Relaxed point defects in In8Al4As11Sb (Pm)

Each is one defect in a periodic cell, named by the atoms that it adds and removes. Nearby atoms may have rearranged, and its site needn't be the most stable one. Unless it was free, the lattice is the bulk crystal's, which may come from another functional.

One interstitial H atom (Al8As22HIn16Sb2, charge +1), relaxed in r2SCAN+rVV10:
49
Lattice="6.9309 0 7.2944 6.9427 0 -7.3057 0 12.6214 0" pbc="T T T"
As 6.063 4.449 -6.053
As 6.121 8.254 -6.022
In 6.26 2.189 -4.843
H 8.362 2.375 -4.798
Al 6.945 6.33 -4.784
In 6.974 10.394 -4.801
As 5.943 6.348 -2.551
Al 3.473 6.355 -2.453
Al 10.425 6.357 -2.463
In 3.474 10.546 -2.417
As 6.105 10.583 -2.354
In 10.426 10.562 -2.384
In 3.439 2.122 -2.344
As 6.088 2.068 -2.277
In 10.46 2.11 -2.322
As 2.653 4.376 -1.252
As 9.593 4.365 -1.293
As 2.654 8.328 -1.258
As 9.596 8.326 -1.262
Al 6.948 12.611 -1.32
In 6.961 4.324 -1.227
In 6.957 8.378 -1.196
As 2.465 0.003 -1.138
As 9.39 0.024 -1.131
Sb 12.836 12.51 1.035
Sb 5.916 0.027 1.102
Al 10.186 0.009 1.19
In 10.338 4.349 1.228
In 3.553 4.375 1.219
In 3.464 8.391 1.248
In 10.418 8.411 1.244
Al 3.27 12.578 1.164
As 6.175 4.402 1.279
As 6.095 8.27 1.28
As 2.919 2.07 2.39
As 9.615 2.072 2.4
As 2.636 10.598 2.424
As 9.542 10.613 2.394
In 6.977 2.209 2.452
Al 6.941 6.354 2.504
In 6.922 10.441 2.458
As 2.475 6.34 2.597
As 9.405 6.381 2.598
As 5.949 6.336 4.75
As 6.145 2.068 4.936
As 6.112 10.595 4.938
Al 6.967 0.016 5.945
In 6.946 4.29 6.077
In 6.948 8.38 6.089

One interstitial H atom (Al8As22HIn16Sb2, charge -1), loosely relaxed in r2SCAN+rVV10:
49
Lattice="6.9309 0 7.2944 6.9427 0 -7.3057 0 12.6214 0" pbc="T T T"
As 6.102 4.363 -6.014
As 6.106 8.245 -6.012
In 6.869 2.079 -4.939
In 6.876 10.52 -4.928
Al 6.92 6.299 -4.805
As 9.398 6.316 -4.72
As 5.904 6.304 -2.567
Al 3.425 6.32 -2.454
Al 10.382 6.319 -2.459
As 6.122 2.034 -2.415
In 3.488 2.064 -2.4
In 10.327 2.1 -2.398
In 10.347 10.541 -2.396
In 3.477 10.58 -2.399
As 6.115 10.576 -2.412
As 2.639 4.318 -1.265
As 9.545 4.349 -1.261
As 2.633 8.321 -1.27
As 9.558 8.291 -1.254
Al 6.92 12.614 -1.329
In 6.902 4.259 -1.226
In 6.913 8.351 -1.239
As 2.515 0.013 -1.057
As 9.361 0.006 -1.104
Sb 12.898 12.603 0.775
Sb 5.904 12.598 1.091
Al 10.275 0.012 1.199
In 10.392 4.276 1.245
In 3.443 8.382 1.248
Al 3.283 0.009 1.259
In 3.459 4.253 1.254
As 6.099 4.311 1.275
As 6.082 8.245 1.25
In 10.398 8.375 1.256
As 2.574 2.045 2.406
As 9.579 2.052 2.39
As 2.579 10.589 2.411
As 9.564 10.593 2.392
In 6.951 2.117 2.52
Al 6.887 6.288 2.453
In 6.933 10.415 2.478
As 9.37 6.323 2.581
H 7.802 0.023 3.836
As 5.917 6.304 4.725
As 6.031 10.498 4.93
As 6.009 2.119 4.957
Al 7.171 0.002 5.349
In 6.92 4.282 6.094
In 6.915 8.333 6.091

One interstitial H atom (Al8As22HIn16Sb2, atomic moments summing to 0.5 μB), loosely relaxed in r2SCAN+rVV10:
49
Lattice="6.9309 0 7.2944 6.9427 0 -7.3057 0 12.6214 0" pbc="T T T"
As 5.98 4.481 -6.052
As 6.119 8.291 -6.017
In 6.615 2.284 -4.81
H 8.499 2.258 -4.802
Al 6.901 6.339 -4.804
In 6.93 10.472 -4.838
As 9.381 6.319 -4.715
As 5.926 6.342 -2.551
Al 10.386 6.338 -2.464
Al 3.455 6.353 -2.45
In 3.389 2.111 -2.37
In 3.476 10.55 -2.413
As 6.109 10.59 -2.363
In 10.407 10.557 -2.394
As 6.006 2.059 -2.279
In 10.515 2.103 -2.336
Al 6.957 0.015 -1.348
As 9.561 4.337 -1.31
As 2.632 4.378 -1.253
As 2.636 8.328 -1.257
As 9.574 8.317 -1.263
As 9.398 0.035 -1.15
In 6.927 4.283 -1.241
In 6.931 8.378 -1.198
As 2.456 12.608 -1.118
Sb 12.797 0.009 1.084
Sb 5.988 12.578 1.081
Al 10.168 0.036 1.189
In 10.29 4.336 1.224
In 3.556 4.367 1.209
In 10.419 8.407 1.239
Al 3.363 12.558 1.151
As 6.178 4.42 1.271
As 6.058 8.266 1.278
In 3.419 8.389 1.264
As 3.194 2.034 2.368
As 9.539 2.078 2.393
As 2.611 10.613 2.415
As 9.562 10.613 2.39
In 6.894 2.196 2.458
Al 6.924 6.362 2.503
In 6.951 10.403 2.48
As 9.384 6.392 2.601
As 5.917 6.332 4.742
As 6.097 10.595 4.944
As 6.191 2.067 4.985
Al 6.952 12.616 6.01
In 6.928 4.315 6.118
In 6.922 8.373 6.085
